Relaxed structures from a DFT study of these cases:
- an O vacancy with added Cl near the interface of amorphous Al2O3 on bixbyite In2O3(001)
- an O vacancy near the interface of amorphous Al2O3 on bixbyite In2O3(001)

They can include metastable forms and reference structures, such as a clean host or a free molecule. Learned potentials proposed many of the starting structures, and made any amorphous part.

A periodic cell (Al44ClIn48O137, charge +2, net moment 1 μB), relaxed in r2SCAN:
230
Lattice="10.1571 0 0 0 10.1571 0 0 0 26.5713" pbc="T T T"
O 6.697 4.126 0.054
O 2.124 4.534 0.161
O 3.898 9.344 0.319
In 0.185 4.947 1.004
In 2.629 7.725 0.977
In 0.211 9.796 1.068
In 7.953 2.715 1.165
In 2.753 2.765 1.184
In 5.301 5.404 1.173
In 7.622 7.715 1.178
In 5.258 0.498 1.293
O 9.319 1.228 2.068
O 1.212 6.409 2.116
O 6.328 9.075 2.133
O 4.258 3.974 2.194
O 3.997 6.748 2.308
O 1.719 9.136 2.409
O 3.665 1.301 2.542
O 8.816 4.155 2.473
O 6.76 6.288 2.493
O 9.088 8.642 2.466
O 6.524 1.72 2.581
O 1.404 3.621 2.592
In 7.842 0.112 3.332
In 2.683 5.212 3.305
In 10.017 2.685 3.672
In 0.492 7.736 3.655
In 5.518 7.72 3.661
In 4.941 2.65 3.757
In 2.668 0.136 3.992
In 7.804 5.213 4.036
O 4.012 8.703 4.738
O 8.766 1.272 4.845
O 1.368 1.705 4.81
O 6.463 3.663 4.807
O 9.111 6.799 4.787
O 6.797 9.174 4.839
O 3.676 4.12 4.881
O 1.742 6.338 4.857
O 9.226 4.025 5.244
O 6.334 6.422 5.221
O 1.259 9.101 5.2
O 4.111 1.319 5.265
In 0.166 0.492 6.208
In 2.703 2.695 6.216
In 7.792 2.694 6.216
In 5.237 4.887 6.226
In 0.165 5.579 6.213
In 2.683 7.765 6.202
In 7.765 7.77 6.199
In 5.242 9.954 6.195
O 6.345 1.36 7.165
O 1.286 4.045 7.186
O 4.113 6.431 7.181
O 9.193 9.117 7.163
O 8.743 6.359 7.541
O 3.652 9.198 7.531
O 1.727 1.279 7.563
O 9.126 1.724 7.619
O 6.809 4.122 7.551
O 1.35 6.814 7.634
O 6.423 8.744 7.612
O 4.037 3.657 7.658
In 7.761 0.172 8.375
In 2.699 5.242 8.412
In 0.498 2.71 8.732
In 4.873 7.787 8.729
In 9.963 7.791 8.74
In 5.584 2.705 8.763
In 2.694 0.171 9.083
In 7.775 5.256 9.079
O 9.118 3.674 9.842
O 6.42 6.838 9.837
O 6.81 1.285 9.932
O 4.023 1.736 9.927
O 1.34 8.773 9.873
O 8.727 9.239 9.924
O 1.721 4.138 9.961
O 3.644 6.38 9.959
O 1.253 1.38 10.328
O 6.365 4.082 10.307
O 9.199 6.461 10.318
O 4.114 9.15 10.31
In 7.727 7.828 11.241
In 5.214 0.522 11.293
In 2.666 2.701 11.309
In 7.782 2.744 11.271
In 0.166 4.901 11.258
In 5.25 5.622 11.283
In 2.69 7.825 11.272
In 0.126 10.028 11.267
O 4.126 4.041 12.177
O 1.246 6.45 12.325
O 6.284 9.146 12.329
O 9.213 1.438 12.39
O 6.391 1.785 12.6
O 8.791 4.183 12.586
O 6.793 6.452 12.601
O 9.099 8.802 12.615
O 1.68 9.211 12.638
O 4.029 6.906 12.693
O 3.553 1.289 12.832
O 1.391 3.672 12.761
In 7.746 0.184 13.373
In 2.738 5.296 13.392
In 4.81 2.685 13.8
In 0.449 7.792 13.763
In 10 2.811 13.939
In 5.475 7.84 13.944
In 8.014 5.519 14.029
In 2.485 0.102 14.264
O 3.947 4.379 14.845
O 8.942 7.151 14.848
Cl 6.926 3.471 14.886
O 1.05 1.477 15.127
O 4.063 9.055 15.059
O 6.992 9.205 15.095
O 9.484 4.389 15.245
O 2.095 6.322 15.244
O 8.683 0.957 15.255
O 5.633 1.257 15.259
O 6.181 6.302 15.272
O 1.091 8.942 15.452
Al 8.001 8.081 15.982
Al 10.139 0.181 16.124
Al 7.113 0.756 16.118
Al 4.58 0.18 16.15
Al 5.931 4.892 16.265
Al 3.062 4.998 16.291
O 3.23 1.172 16.486
O 1.633 3.927 16.454
Al 0.086 4.832 16.747
Al 1.682 7.381 16.654
Al 1.825 2.151 16.827
O 9.088 9.094 16.984
O 4.612 4.145 17.174
O 0.134 6.556 17.249
O 7.42 4.849 17.337
O 7.089 7.586 17.389
O 5.808 9.978 17.408
O 0.539 1.121 17.583
O 7.352 1.872 17.571
O 2.991 6.264 17.594
O 1.406 8.582 17.998
Al 7.959 3.402 18.311
O 9.735 3.959 18.321
Al 7.5 6.239 18.414
Al 9.82 8.125 18.379
Al 5.897 8.348 18.506
O 2.358 2.845 18.556
Al 4.095 3.224 18.587
Al 6.477 0.853 18.822
O 4.175 8.248 18.88
O 5.955 6.491 19.22
Al 0.673 0.718 19.315
O 4.923 1.778 19.341
Al 3.728 6.418 19.296
Al 2.561 8.777 19.288
Al 1.018 3.605 19.482
O 8.773 6.928 19.465
O 6.766 9.398 19.612
O 6.881 3.883 19.651
O 4.164 4.584 19.712
O 9.694 9.507 19.662
O 2.376 0.289 19.789
O 7.65 1.421 20.112
O 2.178 7.268 20.116
O 0.208 2.194 20.229
O 1.762 4.734 20.634
Al 5.855 5.282 20.587
Al 8.194 9.857 20.698
Al 3.877 1.011 20.77
Al 6.488 2.591 20.94
O 4.37 6.385 21.162
Al 8.463 6.8 21.265
Al 1.502 6.321 21.45
O 3.043 2.428 21.526
Al 3.577 4.202 21.484
O 5.503 1.232 21.717
Al 9.276 2.293 21.679
O 7.18 5.724 21.72
O 5.402 3.935 21.771
O 7.855 8.397 21.811
O 3.699 9.489 21.756
O 9.954 6.151 21.98
O 9.12 0.552 22.074
O 7.764 3.038 22.09
Al 3.96 7.739 22.184
O 0.185 3.382 22.638
O 2.322 7.3 22.738
Al 1.877 2.789 22.936
O 1.457 0.915 22.973
Al 6.825 4.237 23.093
O 2.802 4.457 23.071
Al 2.903 10.117 23.199
Al 10.126 0.041 23.427
Al 9.879 4.967 23.405
Al 6.957 8.338 23.362
Al 5.686 1.169 23.455
O 5.213 7.831 23.482
O 0.057 8.524 23.949
O 6.885 10.043 23.999
O 4.085 0.867 24.129
O 6.159 2.713 24.12
O 8.311 4.712 24.135
O 5.909 5.348 24.248
O 0.858 5.799 24.506
O 7.859 7.33 24.461
Al 1.71 7.588 24.488
O 2.52 9.221 24.616
O 1.742 2.983 24.705
O 9.482 1.03 24.812
Al 2.471 4.769 24.95
Al 4.906 6.671 24.871
O 3.178 6.653 25.252
Al 7.892 0.4 25.395
Al 7.417 5.692 25.379
Al 9.383 7.76 25.4
Al 0.501 2.164 25.61
O 4.287 4.368 25.597
Al 3.228 0.361 25.748
Al 5.536 2.999 25.735
O 6.015 6.803 26.306
O 0.873 7.995 26.288
O 8.56 9.17 26.319
O 6.862 1.376 26.41
O 1.608 1.052 26.55
O 4.265 1.869 26.471
O 8.79 6.324 26.542
O 9.664 3.218 26.552

A periodic cell (Al44ClIn48O137, charge +2, net moment 1 μB), relaxed in r2SCAN:
230
Lattice="10.1571 0 0 0 10.1571 0 0 0 26.5713" pbc="T T T"
O 6.691 4.123 0.054
O 2.116 4.533 0.159
O 3.895 9.344 0.32
In 0.181 4.948 1.001
In 2.628 7.722 0.973
In 0.209 9.793 1.065
In 7.95 2.713 1.163
In 2.75 2.766 1.182
In 5.3 5.404 1.174
In 7.62 7.715 1.177
In 5.258 0.498 1.291
O 9.32 1.227 2.067
O 1.212 6.408 2.117
O 6.328 9.076 2.134
O 4.256 3.974 2.193
O 3.997 6.749 2.309
O 1.72 9.136 2.408
O 3.667 1.303 2.542
O 8.816 4.154 2.472
O 6.761 6.288 2.494
O 9.088 8.64 2.466
O 6.525 1.72 2.583
O 1.405 3.621 2.593
In 7.845 0.113 3.33
In 2.684 5.213 3.304
In 10.02 2.684 3.669
In 0.497 7.739 3.654
In 5.522 7.72 3.661
In 4.945 2.653 3.755
In 2.673 0.137 3.99
In 7.811 5.215 4.035
O 4.019 8.706 4.738
O 8.773 1.273 4.845
O 1.375 1.709 4.812
O 6.47 3.665 4.808
O 9.119 6.8 4.787
O 6.804 9.176 4.838
O 3.683 4.124 4.882
O 1.75 6.341 4.859
O 9.236 4.027 5.244
O 6.342 6.425 5.222
O 1.268 9.103 5.201
O 4.117 1.322 5.265
In 0.177 0.497 6.207
In 2.713 2.699 6.215
In 7.803 2.698 6.215
In 5.247 4.889 6.225
In 0.176 5.581 6.213
In 2.693 7.769 6.202
In 7.775 7.773 6.196
In 5.252 9.959 6.193
O 6.356 1.365 7.163
O 1.298 4.051 7.193
O 4.125 6.434 7.181
O 9.206 9.121 7.159
O 8.757 6.365 7.54
O 3.665 9.203 7.532
O 1.741 1.284 7.567
O 9.141 1.731 7.619
O 6.823 4.127 7.552
O 1.365 6.817 7.636
O 6.436 8.751 7.61
O 4.05 3.66 7.66
In 7.776 0.177 8.369
In 2.715 5.247 8.414
In 0.515 2.714 8.736
In 4.889 7.79 8.725
In 9.98 7.8 8.735
In 5.601 2.711 8.762
In 2.713 0.181 9.085
In 7.794 5.261 9.078
O 9.141 3.685 9.841
O 6.439 6.842 9.827
O 6.831 1.293 9.926
O 4.042 1.749 9.939
O 1.359 8.782 9.871
O 8.746 9.248 9.918
O 1.746 4.143 9.974
O 3.664 6.382 9.963
O 1.276 1.393 10.336
O 6.38 4.084 10.312
O 9.224 6.469 10.315
O 4.133 9.157 10.307
In 7.748 7.834 11.231
In 5.241 0.525 11.284
In 2.689 2.712 11.328
In 7.81 2.75 11.266
In 0.198 4.918 11.261
In 5.273 5.629 11.283
In 2.707 7.833 11.27
In 0.146 10.036 11.263
O 4.152 4.054 12.223
O 1.278 6.461 12.331
O 6.309 9.151 12.318
O 9.238 1.447 12.389
O 6.419 1.78 12.589
O 8.828 4.189 12.576
O 6.819 6.451 12.582
O 9.119 8.811 12.606
O 1.7 9.224 12.637
O 4.054 6.921 12.689
O 3.573 1.308 12.848
O 1.442 3.696 12.797
In 7.771 0.186 13.373
In 2.783 5.324 13.424
In 4.859 2.687 13.795
In 0.463 7.804 13.758
In 10.028 2.818 13.935
In 5.5 7.856 13.933
In 8.044 5.528 14.018
In 2.495 0.111 14.27
O 8.963 7.162 14.836
Cl 6.973 3.465 14.86
O 4.141 4.531 14.905
O 1.047 1.469 15.125
O 4.075 9.06 15.05
O 6.988 9.209 15.085
O 9.505 4.394 15.233
O 8.685 0.949 15.254
O 5.638 1.27 15.263
O 2.11 6.308 15.252
O 6.274 6.352 15.261
O 1.108 8.934 15.456
Al 7.961 8.044 15.966
Al 4.584 0.184 16.146
Al 10.132 0.16 16.123
Al 7.117 0.746 16.121
Al 5.828 4.882 16.142
Al 3.08 5.007 16.325
O 1.662 3.918 16.422
O 3.226 1.17 16.472
Al 0.103 4.827 16.735
Al 1.682 7.383 16.658
Al 1.82 2.14 16.828
O 9.07 9.067 16.962
O 4.594 4.13 17.2
O 0.145 6.543 17.242
O 7.347 4.843 17.292
O 7.06 7.599 17.399
O 5.806 9.985 17.404
O 0.532 1.105 17.577
O 7.35 1.866 17.569
O 3.003 6.282 17.602
O 1.383 8.576 18.006
Al 7.924 3.425 18.267
O 9.72 3.954 18.29
Al 7.431 6.216 18.387
Al 9.79 8.105 18.366
Al 5.878 8.365 18.505
O 2.336 2.843 18.552
Al 4.076 3.22 18.604
Al 6.471 0.858 18.824
O 4.16 8.275 18.883
O 5.895 6.483 19.21
Al 0.651 0.706 19.312
O 4.909 1.773 19.345
Al 3.757 6.432 19.301
Al 2.539 8.773 19.293
O 8.727 6.902 19.439
Al 0.992 3.6 19.477
O 6.873 3.887 19.642
O 6.744 9.402 19.618
O 4.143 4.579 19.729
O 9.668 9.492 19.653
O 2.353 0.284 19.795
O 7.637 1.416 20.121
O 2.183 7.26 20.119
O 0.186 2.187 20.218
O 1.734 4.722 20.633
Al 5.838 5.276 20.592
Al 8.177 9.851 20.699
Al 3.865 1.002 20.773
Al 6.478 2.59 20.937
O 4.368 6.385 21.174
Al 8.448 6.79 21.245
Al 1.493 6.313 21.446
O 3.03 2.421 21.529
Al 3.563 4.192 21.486
O 5.49 1.23 21.719
Al 9.258 2.286 21.67
O 7.166 5.72 21.717
O 5.391 3.928 21.774
O 7.843 8.387 21.805
O 3.687 9.488 21.761
O 9.94 6.151 21.971
O 9.111 0.545 22.072
O 7.752 3.036 22.088
Al 3.948 7.737 22.188
O 0.169 3.375 22.634
O 2.31 7.296 22.739
Al 1.86 2.785 22.933
O 1.446 0.913 22.977
Al 6.815 4.233 23.093
O 2.785 4.457 23.068
Al 2.893 10.117 23.203
Al 10.115 0.038 23.426
Al 9.867 4.966 23.397
Al 6.949 8.332 23.359
Al 5.679 1.165 23.455
O 5.204 7.83 23.487
O 0.048 8.522 23.95
O 6.879 10.038 23.997
O 4.078 0.865 24.133
O 6.153 2.708 24.122
O 8.301 4.71 24.132
O 5.9 5.345 24.248
O 0.845 5.797 24.503
O 7.851 7.326 24.461
Al 1.7 7.586 24.486
O 2.513 9.219 24.619
O 1.732 2.982 24.703
O 9.474 1.027 24.813
Al 2.459 4.766 24.947
Al 4.896 6.668 24.872
O 3.168 6.652 25.253
Al 7.885 0.395 25.394
Al 7.41 5.691 25.377
Al 9.376 7.755 25.398
Al 0.493 2.161 25.609
O 4.28 4.369 25.59
Al 3.223 0.359 25.749
Al 5.527 3.001 25.733
O 6.008 6.801 26.306
O 0.866 7.992 26.29
O 8.555 9.166 26.318
O 6.858 1.37 26.413
O 1.604 1.052 26.549
O 4.261 1.87 26.472
O 8.784 6.321 26.541
O 9.658 3.217 26.552

A periodic cell (Al44ClIn48O137, charge +3), relaxed in r2SCAN:
230
Lattice="10.1571 0 0 0 10.1571 0 0 0 26.5713" pbc="T T T"
O 9.72 3.269 0.016
O 2.802 4.409 0.027
O 6.633 4.069 0.115
O 3.905 9.307 0.309
In 2.641 7.722 0.97
In 10.147 4.996 1.085
In 0.206 9.773 1.061
In 7.941 2.676 1.177
In 5.32 5.377 1.224
In 7.589 7.716 1.17
In 5.276 0.443 1.308
In 2.78 2.602 1.274
O 1.233 6.348 2.024
O 9.331 1.219 2.052
O 4.273 3.912 2.241
O 6.327 9.047 2.162
O 3.994 6.716 2.311
O 1.377 3.641 2.435
O 1.72 9.102 2.404
O 8.769 4.129 2.498
O 6.777 6.278 2.514
O 9.094 8.616 2.453
O 3.704 1.213 2.584
O 6.538 1.678 2.594
In 2.712 5.17 3.299
In 7.861 0.083 3.355
In 0.503 7.713 3.644
In 10.032 2.668 3.662
In 5.531 7.694 3.693
In 4.974 2.612 3.799
In 2.68 0.09 4.03
In 7.798 5.206 4.082
O 4.022 8.673 4.749
O 8.794 1.261 4.838
O 1.397 1.712 4.772
O 6.481 3.645 4.828
O 1.748 6.322 4.807
O 9.126 6.786 4.78
O 6.81 9.153 4.849
O 3.681 4.097 4.892
O 9.257 4.008 5.228
O 6.345 6.406 5.244
O 1.264 9.082 5.199
O 4.119 1.293 5.285
In 0.184 0.485 6.213
In 2.72 2.683 6.234
In 7.82 2.684 6.234
In 0.183 5.564 6.218
In 2.697 7.744 6.21
In 7.786 7.761 6.218
In 5.261 9.94 6.221
In 5.249 4.869 6.252
O 6.369 1.353 7.164
O 1.305 4.036 7.191
O 4.124 6.419 7.182
O 9.213 9.109 7.158
O 8.766 6.346 7.535
O 3.665 9.185 7.531
O 1.744 1.265 7.553
O 9.154 1.717 7.616
O 6.836 4.115 7.556
O 1.366 6.799 7.618
O 6.442 8.736 7.619
O 4.058 3.644 7.667
In 7.783 0.166 8.383
In 2.72 5.233 8.427
In 0.52 2.704 8.746
In 4.891 7.778 8.739
In 9.989 7.787 8.742
In 5.61 2.699 8.778
In 2.719 0.171 9.089
In 7.8 5.252 9.089
O 9.144 3.675 9.839
O 6.446 6.832 9.827
O 6.837 1.285 9.93
O 4.045 1.74 9.937
O 1.367 8.771 9.863
O 8.756 9.235 9.916
O 1.748 4.131 9.972
O 3.668 6.374 9.963
O 1.284 1.381 10.327
O 6.384 4.077 10.314
O 9.231 6.46 10.31
O 4.139 9.15 10.306
In 7.753 7.828 11.236
In 5.241 0.519 11.294
In 2.693 2.704 11.333
In 7.816 2.745 11.275
In 0.202 4.91 11.266
In 5.28 5.624 11.292
In 2.712 7.829 11.274
In 0.152 10.03 11.266
O 4.153 4.05 12.222
O 1.281 6.46 12.324
O 6.314 9.147 12.318
O 9.247 1.443 12.385
O 6.424 1.777 12.591
O 8.831 4.187 12.576
O 6.825 6.447 12.581
O 9.124 8.807 12.604
O 1.706 9.223 12.632
O 4.06 6.921 12.688
O 3.582 1.307 12.845
O 1.444 3.693 12.794
In 7.779 0.186 13.372
In 2.783 5.325 13.419
In 4.866 2.692 13.795
In 0.471 7.8 13.759
In 10.027 2.818 13.939
In 5.498 7.866 13.934
In 8.054 5.536 14.018
In 2.498 0.114 14.265
O 8.966 7.172 14.836
Cl 6.974 3.481 14.859
O 4.149 4.555 14.9
O 1.06 1.477 15.122
O 4.078 9.076 15.055
O 6.989 9.228 15.085
O 8.692 0.969 15.249
O 9.51 4.402 15.231
O 2.098 6.321 15.241
O 5.641 1.289 15.269
O 6.285 6.377 15.264
O 1.11 8.945 15.451
Al 7.955 8.053 15.959
Al 4.587 0.204 16.149
Al 10.135 0.171 16.118
Al 7.125 0.764 16.12
Al 5.824 4.902 16.13
Al 3.081 5.027 16.317
O 1.667 3.935 16.423
O 3.236 1.191 16.493
Al 1.682 7.404 16.646
Al 0.108 4.845 16.729
Al 1.821 2.154 16.823
O 9.068 9.081 16.955
O 4.593 4.148 17.191
O 0.149 6.561 17.243
O 7.338 4.863 17.291
O 7.057 7.623 17.402
O 5.811 10.01 17.408
O 0.528 1.123 17.569
O 7.362 1.883 17.578
O 3.013 6.311 17.586
O 1.379 8.599 17.994
Al 7.923 3.452 18.261
O 9.718 3.975 18.287
Al 7.421 6.237 18.382
Al 9.789 8.118 18.354
Al 5.879 8.4 18.498
O 2.332 2.854 18.554
Al 4.072 3.231 18.583
Al 6.48 0.885 18.827
O 4.164 8.301 18.882
O 5.886 6.501 19.21
Al 0.646 0.72 19.299
Al 3.772 6.455 19.279
Al 2.538 8.793 19.275
O 4.917 1.8 19.352
O 8.721 6.915 19.437
Al 0.981 3.609 19.465
O 6.746 9.43 19.621
O 6.88 3.904 19.653
O 4.138 4.593 19.708
O 9.667 9.505 19.651
O 2.348 0.301 19.788
O 7.644 1.441 20.15
O 2.182 7.28 20.103
O 0.173 2.199 20.211
O 1.725 4.734 20.628
Al 5.832 5.291 20.588
Al 8.18 9.86 20.695
Al 3.849 1.017 20.757
Al 6.45 2.61 20.941
O 4.354 6.394 21.169
Al 8.433 6.801 21.235
Al 3.543 4.205 21.439
Al 1.469 6.336 21.407
O 3.006 2.43 21.521
Al 9.199 2.295 21.632
O 5.464 1.248 21.722
O 7.155 5.734 21.721
O 5.365 3.947 21.769
O 7.839 8.401 21.801
O 3.666 9.501 21.757
O 9.927 6.166 21.974
O 9.105 0.557 22.076
O 7.702 3.033 22.133
Al 3.925 7.749 22.172
O 0.134 3.38 22.607
O 2.281 7.297 22.724
Al 1.823 2.791 22.904
O 1.441 0.939 23.018
O 2.784 4.461 23.032
Al 6.767 4.267 23.107
Al 2.89 10.135 23.197
Al 6.928 8.361 23.338
Al 10.103 0.066 23.427
Al 9.833 4.962 23.375
Al 5.66 1.197 23.452
O 5.185 7.863 23.478
O 0.044 8.548 23.954
O 6.868 10.068 23.99
O 4.067 0.871 24.142
O 8.287 4.724 24.143
O 6.065 2.745 24.16
O 5.892 5.369 24.268
O 0.824 5.781 24.519
O 7.84 7.376 24.461
Al 1.686 7.612 24.463
O 2.519 9.216 24.61
O 1.682 3.065 24.692
O 9.467 1.051 24.835
Al 2.421 4.827 24.776
Al 4.898 6.689 24.853
O 3.151 6.627 25.185
Al 7.377 5.754 25.314
Al 7.877 0.4 25.384
Al 9.364 7.788 25.393
Al 0.499 2.18 25.608
Al 3.241 0.33 25.738
Al 5.518 2.931 25.807
O 4.106 4.375 25.812
O 5.989 6.801 26.324
O 0.862 7.995 26.282
O 8.545 9.181 26.325
O 6.851 1.369 26.41
O 1.618 1.062 26.542
O 4.266 1.799 26.504
O 8.752 6.334 26.531

A periodic cell (Al44ClIn48O137, net moment 1 μB), relaxed in r2SCAN:
230
Lattice="10.1571 0 0 0 10.1571 0 0 0 26.5713" pbc="T T T"
O 6.492 4.059 0.099
O 1.988 4.507 0.283
O 3.901 9.496 0.338
In 2.702 7.796 0.957
In 7.892 2.72 1.108
In 0.107 4.972 1.104
In 7.625 7.778 1.146
In 0.231 9.858 1.061
In 5.313 0.595 1.241
In 2.722 2.784 1.257
In 5.383 5.455 1.283
O 9.333 1.268 2.074
O 1.228 6.459 2.129
O 6.328 9.118 2.123
O 4.222 4.047 2.221
O 4.031 6.812 2.333
O 1.741 9.193 2.395
O 3.687 1.348 2.539
O 8.749 4.153 2.471
O 6.825 6.365 2.525
O 9.098 8.684 2.457
O 6.525 1.766 2.61
O 1.381 3.658 2.68
In 7.844 0.143 3.316
In 2.68 5.266 3.317
In 0.499 7.78 3.643
In 9.99 2.69 3.679
In 5.537 7.784 3.67
In 4.941 2.693 3.762
In 2.682 0.17 3.987
In 7.812 5.244 4.062
O 1.367 1.718 4.816
O 6.463 3.7 4.819
O 9.124 6.829 4.789
O 4.017 8.744 4.75
O 6.808 9.213 4.843
O 8.758 1.287 4.856
O 3.676 4.156 4.898
O 1.746 6.374 4.873
O 6.334 6.458 5.23
O 1.265 9.125 5.195
O 4.115 1.354 5.268
O 9.227 4.047 5.25
In 0.172 0.509 6.207
In 2.7 2.722 6.213
In 7.792 2.715 6.219
In 5.237 4.918 6.232
In 0.175 5.603 6.213
In 2.686 7.795 6.207
In 7.773 7.797 6.197
In 5.244 9.985 6.198
O 6.348 1.383 7.17
O 1.284 4.066 7.197
O 4.113 6.455 7.19
O 9.205 9.133 7.167
O 8.75 6.377 7.54
O 3.659 9.222 7.538
O 1.733 1.297 7.57
O 9.129 1.741 7.62
O 6.808 4.14 7.554
O 1.361 6.835 7.647
O 6.43 8.767 7.614
O 4.035 3.676 7.668
In 7.771 0.187 8.372
In 2.701 5.257 8.419
In 0.506 2.719 8.734
In 4.882 7.801 8.726
In 9.97 7.805 8.741
In 5.581 2.718 8.759
In 2.697 0.185 9.087
In 7.784 5.264 9.072
O 9.126 3.684 9.834
O 6.426 6.839 9.824
O 6.815 1.291 9.928
O 4.03 1.747 9.94
O 1.348 8.784 9.887
O 8.735 9.252 9.925
O 1.737 4.141 9.982
O 3.654 6.38 9.97
O 1.257 1.39 10.344
O 6.367 4.079 10.31
O 9.208 6.47 10.319
O 4.117 9.153 10.312
In 7.732 7.832 11.226
In 5.229 0.519 11.28
In 2.676 2.699 11.328
In 7.793 2.737 11.257
In 0.176 4.91 11.253
In 5.256 5.618 11.272
In 2.696 7.83 11.274
In 0.137 10.027 11.274
O 4.148 4.031 12.231
O 1.261 6.447 12.32
O 6.292 9.14 12.308
O 9.22 1.426 12.398
O 6.413 1.771 12.596
O 8.8 4.169 12.558
O 6.794 6.443 12.577
O 9.105 8.797 12.612
O 4.04 6.909 12.692
O 1.683 9.201 12.673
O 3.556 1.278 12.845
O 1.429 3.676 12.801
In 7.749 0.165 13.38
In 2.773 5.308 13.392
In 4.845 2.643 13.804
In 0.438 7.773 13.757
In 10.018 2.778 13.911
In 5.496 7.843 13.928
In 8.004 5.502 13.997
In 2.524 0.07 14.295
O 8.932 7.131 14.828
Cl 6.927 3.452 14.911
O 4.112 4.501 14.907
O 1.026 1.407 15.119
O 4.073 8.994 15.078
O 6.988 9.158 15.062
O 5.601 1.206 15.243
O 9.466 4.364 15.167
O 2.057 6.265 15.221
O 8.666 0.916 15.277
O 6.245 6.339 15.268
O 1.102 8.875 15.504
Al 7.936 8.001 15.984
Al 10.108 0.112 16.125
Al 7.088 0.739 16.127
Al 4.6 0.087 16.209
Al 5.783 4.896 16.175
Al 3.007 4.94 16.264
O 3.232 1.107 16.438
O 1.603 3.845 16.379
Al 1.59 7.353 16.631
Al 0.048 4.791 16.66
Al 1.817 2.061 16.788
O 9.074 9.017 16.973
O 4.534 4.137 17.232
O 0.06 6.494 17.185
O 7.273 4.877 17.324
O 7.062 7.566 17.439
O 5.95 10.014 17.358
O 0.572 1.005 17.579
O 7.328 1.893 17.559
O 2.796 6.168 17.565
O 9.627 3.85 18.14
O 1.38 8.407 18.137
Al 7.85 3.435 18.23
Al 9.769 8.071 18.396
O 2.323 2.782 18.495
Al 7.465 6.218 18.463
Al 4.059 3.169 18.626
Al 5.88 8.287 18.594
O 4.192 8.555 18.551
Al 6.505 0.837 18.815
Al 0.699 0.609 19.319
O 4.926 1.75 19.349
Al 0.863 3.524 19.27
Al 2.825 5.816 19.266
Al 2.682 8.704 19.297
O 6.062 6.601 19.437
O 8.816 6.872 19.47
O 6.742 9.409 19.649
O 6.877 3.885 19.656
O 9.657 9.459 19.66
O 3.995 4.53 19.782
O 2.379 0.215 19.854
O 1.398 5.023 19.978
O 7.695 1.409 20.119
O 0.217 2.135 20.152
O 2.487 7.231 20.317
Al 5.946 5.38 20.718
Al 8.183 9.807 20.719
Al 3.933 0.975 20.804
Al 6.536 2.575 20.949
Al 8.577 6.779 21.288
Al 9.252 2.222 21.576
O 3.162 2.472 21.585
Al 3.834 4.25 21.605
O 4.507 6.111 21.6
O 5.557 1.219 21.732
O 7.382 5.622 21.742
Al 1.647 6.201 21.657
O 5.541 3.884 21.792
O 7.852 8.344 21.825
O 3.787 9.468 21.79
O 9.174 0.499 22.046
O 10.065 6.172 22.044
O 7.789 2.933 22.14
Al 4.026 7.674 22.237
O 0.135 3.373 22.475
O 2.372 4.696 22.471
Al 1.807 2.838 22.771
O 1.51 0.961 22.933
O 2.392 7.38 22.858
Al 7.001 4.217 23.132
Al 2.961 10.139 23.205
Al 0.03 0.074 23.422
Al 9.998 4.941 23.411
Al 6.942 8.309 23.401
Al 5.751 1.19 23.481
O 5.219 7.799 23.584
O 0.123 8.571 23.961
O 6.934 10.044 23.989
O 4.131 0.921 24.122
O 6.189 2.736 24.168
O 8.479 4.67 24.195
O 6.17 5.405 24.165
O 1.664 3.207 24.546
O 7.968 7.379 24.458
O 0.9 5.874 24.555
Al 1.769 7.717 24.56
O 2.506 9.363 24.666
O 9.526 1.082 24.782
Al 4.863 6.377 24.88
O 4.106 4.582 25.171
Al 2.342 4.906 25.203
Al 7.513 5.794 25.291
Al 7.959 0.385 25.381
Al 9.463 7.788 25.41
O 3.154 6.808 25.461
Al 0.503 2.292 25.562
Al 5.275 3.295 25.562
Al 3.255 0.495 25.747
O 6.037 6.736 26.292
O 0.9 8.078 26.321
O 8.635 9.174 26.305
O 4.242 2.038 26.423
O 1.627 1.207 26.504
O 6.967 1.204 26.511
O 9.618 3.257 26.549
O 8.818 6.354 26.555
